Relaxed structures: Ia-3 La2O3(110) on Pm-3m TlCl(110)

2 cells of La2O3(110) on 9 of TlCl(110), with [001] along [2-21]; the film is strained by +0.5% and +0.5% in the plane and −0.4% along its normal. The learned potential PET-MAD placed the film on the substrate, for up to three pairs of terminations. DFT then relaxed up to 6 Å on each side of the interface, with the rest of the substrate held and the rest of the film rigid, and the same atoms of each slab alone.

The interface (63 Cl, 80 La, 120 O and 63 Tl atoms), relaxed in r2SCAN+rVV10:
326
Lattice="3.7962 10.7372 0 -15.1848 5.3686 0 0 0 50.4" pbc="T T F"
Tl -11.399 5.367 6.63
Tl -7.603 5.367 6.63
Tl -3.807 5.367 6.63
Tl -0.011 5.367 6.63
Tl -11.399 10.735 6.63
Tl -7.603 10.735 6.63
Tl -3.807 10.735 6.63
Tl -0.011 10.735 6.63
Tl 3.785 10.735 6.63
Cl -5.704 2.689 6.699
Cl -1.908 2.689 6.699
Cl -13.296 8.058 6.699
Cl -9.5 8.058 6.699
Cl -5.704 8.058 6.699
Cl -1.908 8.058 6.699
Cl 1.888 8.058 6.699
Cl -9.5 13.427 6.699
Cl -5.704 13.426 6.699
Tl -7.589 2.684 9.314
Tl -3.793 2.684 9.314
Tl 0.003 2.684 9.314
Cl -13.289 5.369 9.258
Cl -9.493 5.369 9.258
Cl -5.697 5.369 9.258
Cl -1.9 5.369 9.258
Cl 1.896 5.369 9.258
Tl -11.385 8.053 9.314
Tl -7.589 8.053 9.314
Tl -3.793 8.053 9.314
Tl 0.003 8.053 9.314
Cl -9.493 10.738 9.258
Cl -5.696 10.738 9.258
Cl -1.9 10.738 9.258
Cl 1.896 10.738 9.258
Tl -11.385 13.421 9.314
Tl -7.589 13.421 9.314
Tl 0 0 12.065
Cl -5.694 2.684 12.065
Cl -1.898 2.684 12.065
Tl -11.389 5.369 12.065
Tl -7.592 5.369 12.065
Tl -3.796 5.369 12.065
Tl 0 5.369 12.065
Cl -13.287 8.053 12.065
Cl -9.491 8.053 12.065
Cl -5.694 8.053 12.065
Cl -1.898 8.053 12.065
Cl 1.898 8.053 12.065
Tl -11.389 10.737 12.065
Tl -7.592 10.737 12.065
Tl -3.796 10.737 12.065
Tl 0 10.737 12.065
Cl -9.49 13.422 12.065
Cl -5.694 13.422 12.065
Tl -7.592 2.684 14.749
Tl -3.796 2.684 14.749
Tl 0 2.684 14.749
Cl -13.287 5.369 14.749
Cl -9.491 5.369 14.749
Cl -5.694 5.369 14.749
Cl -1.898 5.369 14.749
Cl 1.898 5.369 14.749
Tl -11.389 8.053 14.749
Tl -7.592 8.053 14.749
Tl -3.796 8.053 14.749
Tl 0 8.053 14.749
Cl -9.491 10.737 14.749
Cl -5.694 10.737 14.749
Cl -1.898 10.737 14.749
Cl 1.898 10.737 14.749
Tl -11.389 13.422 14.749
Tl -7.592 13.422 14.749
Tl 0 0 17.433
Cl -5.694 2.684 17.433
Cl -1.898 2.684 17.433
Tl -11.389 5.369 17.433
Tl -7.592 5.369 17.433
Tl -3.796 5.369 17.433
Tl 0 5.369 17.433
Cl -13.287 8.053 17.433
Cl -9.491 8.053 17.433
Cl -5.694 8.053 17.433
Cl -1.898 8.053 17.433
Cl 1.898 8.053 17.433
Tl -11.389 10.737 17.433
Tl -7.592 10.737 17.433
Tl -3.796 10.737 17.433
Tl 0 10.737 17.433
Cl -9.49 13.422 17.433
Cl -5.694 13.422 17.433
Tl -7.539 13.431 19.866
Cl -13.206 5.382 19.989
Cl -5.764 5.367 20.032
Tl -11.364 8.423 20.041
Cl -13.282 10.735 20.032
Cl -9.461 5.449 20.113
Tl -7.473 7.919 20.131
Tl -0.03 8.239 20.131
Cl 1.872 10.707 20.064
Cl -9.452 10.82 20.116
Cl -5.735 10.85 20.096
Tl -11.487 13.359 20.072
Tl -0.054 2.285 20.197
Tl -3.905 2.631 20.218
Cl -1.923 5.222 20.157
Tl -3.749 8.111 20.223
Cl -1.97 10.718 20.196
Tl -7.557 2.73 20.544
Tl -11.305 5.687 22.249
Tl -0.107 5.028 22.412
Tl -7.527 10.961 22.54
Cl -1.763 7.575 22.795
Cl 2.055 7.724 22.769
Cl -9.664 8.389 22.907
Cl -5.449 8.776 22.947
Cl 0.082 0.991 23.011
Cl -6.12 13.862 23.026
Tl -4.332 5.68 23.139
Tl -10.083 14.29 23.099
Cl -5.659 2.88 23.169
Tl -2.843 10.501 23.827
Tl -7.76 6.484 23.87
Tl 0.469 9.736 23.865
Tl -12.597 8.226 24.089
Cl -10.423 11.658 24.083
Cl -2.175 3.886 24.396
O -9.885 14.607 25.448
La -7.697 3.297 25.483
La 1.922 6.198 25.485
O -4.245 6.42 25.57
O -7.635 8.159 25.63
La -11.255 4.348 25.739
O -9.126 5.359 25.684
La -1.789 6.95 25.737
O 0.363 8.128 25.658
O 1.763 11.008 25.71
La -3.824 1.771 25.777
O -12.371 6.491 25.78
La -9.486 9.592 25.809
La -14.853 5.894 25.894
La -5.262 8.482 25.945
O -2.869 9.041 25.903
O -11.886 9.603 25.991
O -2.402 12.306 26.004
O -5.837 13.247 26.145
O 0.041 5.327 26.196
O -8.93 11.25 27.312
O -3.305 3.237 27.413
O -6.877 4.417 27.388
La 1.302 9.344 27.433
O -12.54 12.556 27.395
La -8.163 6.549 27.462
La -10.266 13.326 27.529
O 0.56 2.201 27.573
La -4.592 5.276 27.647
O -5.141 10.243 27.584
La -12.246 7.972 27.688
La -2.723 10.653 27.659
O -0.314 11.112 27.746
La -0.984 4.016 27.848
O -9.79 8.352 27.777
O -8.037 14.246 27.844
O -2.329 6.131 27.889
O -5.896 7.301 27.945
La -6.692 12.04 27.906
O -11.56 15.368 27.88
La -3.893 2.019 29.485
O -8.882 5.542 29.515
O -12.543 6.386 29.532
O 0.618 8.257 29.503
O -3.05 9.057 29.537
La -9.592 10.078 29.478
La -7.358 3.56 29.649
La 2.128 6.283 29.621
O -12.005 9.469 29.632
O -2.528 12.135 29.645
La 0.24 0.874 29.668
O -0.03 5.206 29.745
La -5.443 8.933 29.682
O -10.606 12.24 29.744
O -1.536 2.493 29.82
O -4.945 4.154 29.811
O -7.257 10.541 29.849
O -5.745 13.262 29.758
La -11.043 4.523 29.9
La -1.54 7.208 29.895
O -6.095 7.342 31.364
La -12 7.875 31.439
O -9.635 8.714 31.45
O 3.395 10.026 31.364
La -2.509 10.559 31.439
O -0.145 11.398 31.45
O -2.464 5.738 31.575
O -8.158 13.791 31.575
La -0.822 3.922 31.664
La -8.414 6.61 31.662
La 1.076 9.294 31.662
La -6.516 11.975 31.664
O -14.358 7.478 31.756
O -4.867 10.162 31.756
O -7.192 4.506 31.874
La -4.827 5.348 31.891
O 2.299 7.19 31.874
La -10.521 13.401 31.891
O -10.727 5.877 31.962
O -1.237 8.561 31.962
La -0.083 0.644 33.434
La -5.777 8.697 33.434
O -0.088 5.351 33.501
O -11.897 9.086 33.516
O -2.407 11.771 33.516
O -5.782 13.404 33.501
O -1.595 2.646 33.596
O -7.289 10.699 33.596
La -3.775 1.606 33.659
O -4.816 3.789 33.725
La -11.363 4.288 33.66
La -1.872 6.972 33.66
La -9.469 9.659 33.659
O -10.51 11.842 33.725
O -4.288 6.842 33.817
O -7.946 7.685 33.806
O 1.545 10.369 33.806
O -9.982 14.895 33.817
La -7.253 3.18 33.886
La -12.947 11.233 33.886
La -0.612 3.849 35.432
O -10.868 5.927 35.358
O -14.484 7.082 35.444
O -1.377 8.611 35.358
O -4.994 9.766 35.444
La -6.307 11.902 35.432
O -7.034 4.893 35.567
O 2.456 7.578 35.567
La -4.615 5.272 35.658
O -2.194 5.644 35.749
La -12.209 7.953 35.656
La -2.719 10.637 35.656
La -10.309 13.325 35.658
O -7.888 13.697 35.749
La -8.624 6.685 35.883
O -9.939 8.82 35.868
La 0.866 9.369 35.883
O -0.448 11.505 35.868
O -13.55 9.977 35.954
O -4.06 12.661 35.954
La -11.47 4.676 37.428
La -1.98 7.36 37.428
O -1.293 2.846 37.508
O -4.943 3.697 37.493
O -6.987 10.899 37.508
O -10.637 11.75 37.493
O -4.414 6.748 37.589
O -10.108 14.801 37.589
La 0.237 0.877 37.655
La -7.355 3.563 37.651
La 2.135 6.248 37.651
O -7.641 7.885 37.72
La -5.457 8.93 37.655
O 1.849 10.57 37.72
O -9.147 5.183 37.81
O -12.516 6.821 37.8
O 0.344 7.867 37.81
O -3.026 9.505 37.8
La -3.457 1.835 37.879
La -9.151 9.888 37.879
O 1.516 4.649 39.333
O -4.178 12.702 39.333
La -4.394 5.19 39.416
O -2.041 6.026 39.41
La -10.088 13.243 39.416
O -7.735 14.079 39.41
La -0.832 3.925 39.623
La -8.402 6.623 39.624
O -10.064 8.427 39.573
La 1.088 9.308 39.624
O -0.574 11.111 39.573
La -6.526 11.978 39.623
O -6.757 4.815 39.701
O -12.451 12.868 39.701
La -12.428 8.051 39.824
La -2.937 10.735 39.824
O 0.408 1.831 39.857
O -3.138 3.175 39.923
O -5.286 9.884 39.857
O -8.833 11.228 39.923
La -7.652 3.377 41.409
La 1.838 6.061 41.409
O -9.147 5.335 41.527
O -4.291 6.461 41.47
O -7.676 8.024 41.514
O 0.344 8.02 41.527
O 1.815 10.708 41.514
O -9.985 14.514 41.47
La -11.346 4.358 41.613
La -1.856 7.042 41.613
La -3.751 1.605 41.715
O -0.382 5.033 41.748
La -9.446 9.658 41.715
O -6.076 13.086 41.748
O -12.415 6.553 41.784
O -2.925 9.237 41.784
O -11.895 9.497 41.84
O -2.405 12.181 41.84
La -14.87 5.976 41.993
La -5.379 8.661 41.993
O -3.103 3.33 43.158
O -6.77 4.486 43.22
O -8.798 11.383 43.158
O -12.464 12.539 43.22
La -8.098 6.547 43.322
La 1.393 9.232 43.322
O 0.634 2.506 43.471
La -4.602 5.371 43.492
La -12.183 8.003 43.504
O -5.06 10.559 43.471
La -2.692 10.687 43.504
La -10.296 13.424 43.492
O -9.936 8.025 43.563
O -0.445 10.709 43.563
La -1.093 4.122 43.704
O -2.291 6.115 43.701
La -6.787 12.175 43.704
O -7.985 14.168 43.701
O -5.947 7.236 43.766
O -11.641 15.289 43.766

The strained slab of Ia-3 La2O3(110) alone (80 La and 120 O atoms), relaxed in r2SCAN+rVV10:
200
Lattice="3.7962 10.7372 0 -15.1848 5.3686 0 0 0 32" pbc="T T F"
La -7.768 3.331 6.913
La 1.722 6.016 6.913
O -4.235 6.37 6.93
O -9.929 14.423 6.93
O -7.644 8.329 7.007
O 1.847 11.013 7.007
La -3.791 1.58 7.126
La -11.385 4.263 7.11
O -9.179 5.195 7.081
La -1.894 6.948 7.11
O 0.312 7.879 7.081
La -9.486 9.633 7.125
O -11.815 9.722 7.217
O -2.324 12.407 7.217
O -0.215 5.048 7.285
La -14.781 5.745 7.296
La -5.291 8.429 7.296
O -5.909 13.1 7.286
O -12.424 6.254 7.396
O -2.933 8.939 7.396
O -3.269 3.203 8.62
O -8.963 11.256 8.62
La -8.211 6.557 8.67
La 1.28 9.242 8.67
O -6.918 4.39 8.757
O -12.612 12.443 8.757
O 0.537 2.174 8.912
La -4.613 5.236 8.947
La -12.271 7.983 8.908
O -5.157 10.227 8.912
La -2.781 10.667 8.908
La -10.307 13.289 8.947
O -9.818 8.376 9.01
O -0.328 11.06 9.01
La -1.022 3.957 9.22
O -2.339 6.094 9.232
O -5.897 7.274 9.247
La -6.716 12.01 9.22
O -8.033 14.147 9.232
O -11.591 15.327 9.247
La -3.913 1.984 10.79
O -8.881 5.579 10.813
O -12.541 6.397 10.842
O 0.61 8.263 10.813
O -3.05 9.082 10.842
La -9.607 10.037 10.79
O -12.007 9.451 10.939
O -2.517 12.136 10.939
La 0.252 0.874 10.992
La -7.368 3.568 10.992
La 2.122 6.252 10.992
La -5.442 8.927 10.992
O -4.918 4.116 11.131
O -0.036 5.198 11.055
O -10.612 12.169 11.131
O -5.731 13.251 11.055
O -1.57 2.48 11.154
La -11.037 4.541 11.203
La -1.547 7.225 11.203
O -7.264 10.533 11.154
O -6.1 7.344 12.677
O 3.391 10.028 12.677
La -12.004 7.876 12.752
O -9.64 8.715 12.763
La -2.514 10.561 12.752
O -0.149 11.4 12.763
O -2.469 5.74 12.888
O -8.163 13.793 12.888
La -0.827 3.924 12.978
La -8.419 6.611 12.975
La 1.072 9.295 12.975
La -6.521 11.977 12.978
O -14.362 7.479 13.069
O -4.872 10.163 13.069
O -7.196 4.508 13.188
La -4.832 5.35 13.204
O 2.294 7.192 13.188
La -10.526 13.403 13.204
O -10.732 5.878 13.275
O -1.241 8.563 13.275
La -0.088 0.646 14.748
La -5.782 8.699 14.748
O -0.092 5.352 14.814
O -11.902 9.088 14.829
O -2.411 11.772 14.829
O -5.786 13.405 14.814
O -1.599 2.648 14.909
O -7.294 10.701 14.909
La -3.78 1.607 14.973
O -4.82 3.791 15.039
La -11.367 4.29 14.973
La -1.877 6.974 14.973
La -9.474 9.66 14.973
O -10.514 11.844 15.039
O -4.292 6.843 15.13
O -7.95 7.686 15.119
O 1.54 10.371 15.119
O -9.987 14.896 15.13
La -7.257 3.182 15.2
La -12.952 11.235 15.2
La -0.617 3.85 16.745
O -10.872 5.928 16.671
O -1.382 8.613 16.671
La -6.311 11.903 16.745
O -14.489 7.083 16.758
O -4.998 9.767 16.758
O -7.039 4.895 16.88
O 2.452 7.579 16.88
La -4.619 5.274 16.971
La -12.214 7.954 16.969
La -2.723 10.639 16.969
La -10.314 13.327 16.971
O -2.198 5.645 17.062
O -7.893 13.698 17.062
La -8.629 6.687 17.196
O -9.943 8.822 17.181
La 0.862 9.371 17.196
O -0.453 11.506 17.181
O 1.63 4.61 17.267
O -4.064 12.663 17.267
La -11.475 4.677 18.741
La -1.985 7.361 18.741
O -1.297 2.848 18.822
O -4.947 3.699 18.806
O -6.992 10.901 18.822
O -10.642 11.752 18.806
O -4.419 6.749 18.902
O -10.113 14.802 18.902
La 0.232 0.878 18.968
La -7.36 3.565 18.965
La 2.131 6.249 18.965
O -7.646 7.887 19.033
La -5.462 8.931 18.968
O 1.845 10.571 19.033
O -9.151 5.184 19.123
O -12.521 6.822 19.113
O 0.339 7.869 19.123
O -3.03 9.507 19.113
La -3.461 1.837 19.192
La -9.156 9.89 19.192
O 1.512 4.65 20.646
O -4.183 12.703 20.646
La -4.399 5.191 20.729
O -2.045 6.027 20.723
La -10.093 13.244 20.729
O -7.74 14.08 20.723
La -0.836 3.927 20.936
La -8.407 6.625 20.937
O -10.069 8.428 20.886
La 1.084 9.309 20.937
O -0.578 11.113 20.886
La -6.53 11.98 20.936
O -6.761 4.816 21.015
O -12.456 12.869 21.015
La -12.432 8.052 21.137
La -2.942 10.736 21.137
O 0.404 1.832 21.17
O -3.143 3.176 21.236
O -5.291 9.886 21.17
O -8.837 11.229 21.236
La -7.657 3.378 22.722
La 1.833 6.062 22.722
O -9.152 5.337 22.84
O -4.295 6.462 22.783
O -7.68 8.025 22.828
O 0.339 8.021 22.84
O 1.81 10.709 22.828
O -9.989 14.515 22.783
La -11.351 4.36 22.926
La -1.86 7.044 22.926
La -3.756 1.606 23.028
La -9.45 9.659 23.028
O -0.387 5.035 23.061
O -12.42 6.554 23.097
O -2.929 9.239 23.097
O -6.081 13.088 23.061
O -11.9 9.498 23.153
O -2.409 12.183 23.153
La -14.874 5.978 23.306
La -5.384 8.662 23.306
O -3.108 3.331 24.471
O -6.774 4.488 24.533
O -8.802 11.384 24.471
O -12.469 12.541 24.533
La -8.102 6.549 24.636
La 1.388 9.233 24.636
O 0.629 2.508 24.784
La -4.606 5.373 24.805
La -12.187 8.005 24.818
O -5.065 10.56 24.784
La -2.697 10.689 24.818
La -10.3 13.425 24.805
O -9.94 8.026 24.876
O -0.45 10.71 24.876
La -1.097 4.123 25.017
O -2.296 6.117 25.014
La -6.792 12.176 25.017
O -7.99 14.17 25.014
O -5.951 7.238 25.079
O -11.645 15.291 25.079

The interface (63 Cl, 80 La, 120 O and 63 Tl atoms), relaxed in r2SCAN+rVV10:
326
Lattice="3.7962 10.7372 0 -15.1848 5.3686 0 0 0 50.4" pbc="T T F"
Cl -5.704 2.689 6.721
Cl -1.908 2.689 6.721
Tl -11.399 5.367 6.653
Tl -7.603 5.367 6.653
Tl -3.807 5.367 6.653
Tl -0.011 5.367 6.653
Cl -13.296 8.058 6.721
Cl -9.5 8.058 6.721
Cl -5.704 8.058 6.721
Cl -1.908 8.058 6.721
Cl 1.888 8.058 6.721
Tl -11.399 10.735 6.653
Tl -7.603 10.735 6.653
Tl -3.807 10.735 6.653
Tl -0.011 10.735 6.653
Tl 3.785 10.735 6.653
Cl -9.5 13.427 6.721
Cl -5.704 13.426 6.721
Tl -7.589 2.684 9.336
Tl -3.793 2.684 9.336
Tl 0.003 2.684 9.336
Cl -13.289 5.369 9.281
Cl -9.493 5.369 9.281
Cl -5.697 5.369 9.281
Cl -1.9 5.369 9.281
Cl 1.896 5.369 9.281
Tl -11.385 8.053 9.336
Tl -7.589 8.053 9.336
Tl -3.793 8.053 9.336
Tl 0.003 8.053 9.336
Cl -9.493 10.738 9.281
Cl -5.696 10.738 9.281
Cl -1.9 10.738 9.281
Cl 1.896 10.738 9.281
Tl -11.385 13.421 9.336
Tl -7.589 13.421 9.336
Tl 0 0 12.087
Cl -5.694 2.684 12.087
Cl -1.898 2.684 12.087
Tl -11.389 5.369 12.087
Tl -7.592 5.369 12.087
Tl -3.796 5.369 12.087
Tl 0 5.369 12.087
Cl -13.287 8.053 12.087
Cl -9.491 8.053 12.087
Cl -5.694 8.053 12.087
Cl -1.898 8.053 12.087
Cl 1.898 8.053 12.087
Tl -11.389 10.737 12.087
Tl -7.592 10.737 12.087
Tl -3.796 10.737 12.087
Tl 0 10.737 12.087
Cl -9.49 13.422 12.087
Cl -5.694 13.422 12.087
Tl -7.592 2.684 14.771
Tl -3.796 2.684 14.771
Tl 0 2.684 14.771
Cl -13.287 5.369 14.771
Cl -9.491 5.369 14.771
Cl -5.694 5.369 14.771
Cl -1.898 5.369 14.771
Cl 1.898 5.369 14.771
Tl -11.389 8.053 14.771
Tl -7.592 8.053 14.771
Tl -3.796 8.053 14.771
Tl 0 8.053 14.771
Cl -9.491 10.737 14.771
Cl -5.694 10.737 14.771
Cl -1.898 10.737 14.771
Cl 1.898 10.737 14.771
Tl -11.389 13.422 14.771
Tl -7.592 13.422 14.771
Tl 0 0 17.456
Cl -5.694 2.684 17.456
Cl -1.898 2.684 17.456
Tl -11.389 5.369 17.456
Tl -7.592 5.369 17.456
Tl -3.796 5.369 17.456
Tl 0 5.369 17.456
Cl -13.287 8.053 17.456
Cl -9.491 8.053 17.456
Cl -5.694 8.053 17.456
Cl -1.898 8.053 17.456
Cl 1.898 8.053 17.456
Tl -11.389 10.737 17.456
Tl -7.592 10.737 17.456
Tl -3.796 10.737 17.456
Tl 0 10.737 17.456
Cl -9.49 13.422 17.456
Cl -5.694 13.422 17.456
Tl -7.595 2.734 19.886
Cl -9.506 5.296 20.041
Cl -1.848 5.509 20.023
Tl -7.679 7.859 19.987
Tl -3.701 7.928 19.992
Tl 0.071 2.891 20.078
Cl -9.44 10.633 20.086
Cl -13.213 10.723 20.122
Tl -7.734 13.59 20.102
Cl -13.371 5.339 20.217
Cl -5.767 5.385 20.194
Cl -5.661 10.601 20.221
Cl -1.947 10.762 20.207
Cl 1.857 10.858 20.213
Tl -11.481 13.387 20.228
Tl -3.711 2.776 20.326
Tl -11.462 7.938 20.354
Tl 0.115 8.227 20.657
Tl -7.778 10.506 22.381
Tl -3.676 11.038 22.532
Tl -7.917 4.884 22.722
Cl -9.662 13.043 22.712
Cl -6.069 13.177 22.741
Cl -1.719 3.425 22.794
Cl -9.318 7.67 22.798
Tl -0.417 0.551 22.882
Cl -13.215 7.908 22.903
Cl -5.746 2.872 22.965
Tl -3.333 6.147 23.078
Cl -1.619 8.446 23.337
Cl 2.115 8.581 23.317
Tl 0.793 5.416 23.355
Tl -11.811 4.489 23.707
Tl -10.926 9.752 24.04
Tl -0.068 11.847 24.18
Cl -6.174 7.321 24.464
O 0.615 4.334 25.492
O -3.002 5.596 25.456
La -10.929 13.032 25.541
La -5.272 4.757 25.602
O -5.02 12.338 25.577
O -8.621 13.964 25.586
O -10.926 8.014 25.707
La -7.283 11.828 25.745
La -1.65 3.573 25.765
O -7.583 4.648 25.839
La -9.095 6.466 25.753
La 0.252 8.873 25.787
O -1.446 10.583 25.797
O -0.416 1.578 25.989
O -3.984 2.8 25.996
La -13.324 7.747 25.952
La -3.858 10.452 26.035
O -9.78 11.129 26.048
O 2.035 7.284 26.177
O -6.221 9.943 26.366
La -8.497 3.077 27.362
O -9.983 5.142 27.494
La 0.99 5.684 27.472
O -8.534 7.752 27.514
O 0.964 10.313 27.467
O -10.793 14.181 27.55
O -5.129 5.939 27.553
La -2.759 6.627 27.636
O -0.561 7.68 27.565
La -10.322 9.392 27.661
La -0.844 11.95 27.693
La -8.396 14.815 27.748
O -1.253 4.665 27.816
O -13.289 6.205 27.782
O -3.792 8.798 27.791
O -12.731 9.174 27.812
O -6.912 12.849 27.827
La -0.508 0.197 27.893
La -6.182 8.239 27.872
O -3.251 11.863 27.857
O -4.144 2.909 29.393
O -9.824 10.98 29.401
O -7.758 4.093 29.482
La -9.042 6.224 29.473
O 1.734 6.748 29.516
La 0.453 8.87 29.479
O -0.312 1.898 29.608
O -5.984 9.938 29.645
La -5.478 4.944 29.723
La -13.07 7.649 29.705
La -3.588 10.301 29.718
La -11.163 12.995 29.68
O -10.64 8.023 29.762
O -1.131 10.664 29.793
La -1.914 3.682 29.921
O -3.195 5.83 29.891
La -7.576 11.732 29.898
O -8.905 13.864 29.929
O -6.838 6.977 29.98
O 2.656 9.653 29.986
O -9.746 5.207 31.546
O -13.396 6.058 31.53
O -0.255 7.891 31.546
O -3.905 8.742 31.53
La -10.433 9.72 31.465
La -0.942 12.405 31.465
O -12.867 9.108 31.627
O -3.377 11.792 31.627
La -0.623 0.555 31.689
La -8.216 3.237 31.692
La 1.274 5.921 31.692
La -6.318 8.608 31.689
O -2.415 2.175 31.848
O -5.784 3.812 31.837
O -0.91 4.877 31.757
O -8.109 10.227 31.848
O -11.479 11.866 31.837
O -6.604 12.93 31.757
La -2.419 6.88 31.916
La -8.114 14.933 31.916
O -6.956 7.018 33.388
O 2.534 9.702 33.388
La -12.86 7.551 33.462
O -10.496 8.39 33.473
La -3.37 10.235 33.462
O -1.005 11.074 33.473
O -3.325 5.414 33.599
O -9.019 13.467 33.599
La -1.683 3.598 33.688
La -9.275 6.286 33.686
La 0.216 8.97 33.686
La -7.377 11.651 33.688
O -0.034 1.785 33.779
O -5.728 9.838 33.779
O -8.052 4.182 33.898
La -5.688 5.024 33.915
O 1.438 6.867 33.898
La -11.382 13.077 33.915
O -11.588 5.553 33.986
O -2.097 8.237 33.986
O -0.948 5.027 35.525
La -6.638 8.373 35.458
O -12.758 8.762 35.54
La 2.853 11.057 35.458
O -3.267 11.447 35.54
O -6.643 13.08 35.525
O -2.455 2.322 35.62
O -8.15 10.375 35.62
O -5.676 3.465 35.749
La -2.733 6.648 35.684
La -10.33 9.335 35.683
O -11.37 11.518 35.749
La -0.839 12.019 35.683
La -8.427 14.701 35.684
O -5.148 6.518 35.84
O -8.806 7.361 35.829
O 0.684 10.045 35.829
O -10.843 14.571 35.84
La 1.377 5.54 35.91
La -4.317 13.593 35.91
O -11.728 5.603 37.382
O -2.238 8.287 37.382
O -0.16 1.389 37.468
La -1.473 3.525 37.456
O -5.854 9.442 37.468
La -7.167 11.578 37.456
O -7.895 4.569 37.591
O 1.596 7.254 37.591
La -5.475 4.949 37.682
La -13.07 7.629 37.68
La -3.579 10.313 37.68
La -11.17 13.001 37.682
O -3.054 5.32 37.773
O -8.749 13.372 37.773
La -9.485 6.361 37.907
O -10.8 8.496 37.892
La 0.006 9.045 37.907
O -1.309 11.181 37.892
O 0.774 4.284 37.978
O -4.92 12.337 37.978
La -12.322 4.374 39.446
La -2.832 7.058 39.446
O -2.177 2.51 39.517
O -5.807 3.35 39.495
O -7.872 10.563 39.517
O -11.501 11.403 39.495
La -8.237 3.24 39.65
La 1.254 5.925 39.65
O -5.282 6.432 39.585
O -10.976 14.485 39.585
La -0.617 0.543 39.652
O -8.497 7.581 39.703
La -6.311 8.595 39.652
O 0.994 10.265 39.703
O -9.997 4.877 39.818
O -13.362 6.531 39.832
O -0.506 7.561 39.818
O -3.872 9.216 39.832
La -9.998 9.548 39.844
La -0.508 12.232 39.844
O 0.574 4.361 41.386
La -5.309 4.851 41.424
O -2.939 5.679 41.394
O -5.12 12.414 41.386
La -11.003 12.904 41.424
O -8.633 13.732 41.394
O -10.863 8.127 41.629
O -1.372 10.811 41.629
La -1.705 3.58 41.688
O -7.638 4.421 41.728
La -9.201 6.272 41.735
O 1.853 7.105 41.728
La 0.29 8.956 41.735
La -7.399 11.633 41.688
O -0.442 1.476 41.873
O -6.136 9.529 41.873
O -4.037 2.843 42.039
La -13.252 7.716 41.956
La -3.762 10.401 41.956
O -9.732 10.896 42.039
O -10.162 4.862 43.25
La 0.826 5.634 43.342
O -5.252 6.207 43.327
O -0.672 7.546 43.25
La -4.869 13.687 43.342
O -10.946 14.26 43.327
O -8.471 7.929 43.448
O 1.019 10.614 43.448
La -2.734 6.641 43.494
La -10.34 9.318 43.536
La -0.849 12.002 43.536
La -8.428 14.694 43.494
O -13.361 6.076 43.551
O -3.87 8.761 43.551
O -12.586 9.462 43.647
O -3.096 12.146 43.647
O -1.293 4.695 43.696
La -6.143 8.187 43.736
La 3.347 10.871 43.736
O -6.987 12.748 43.696
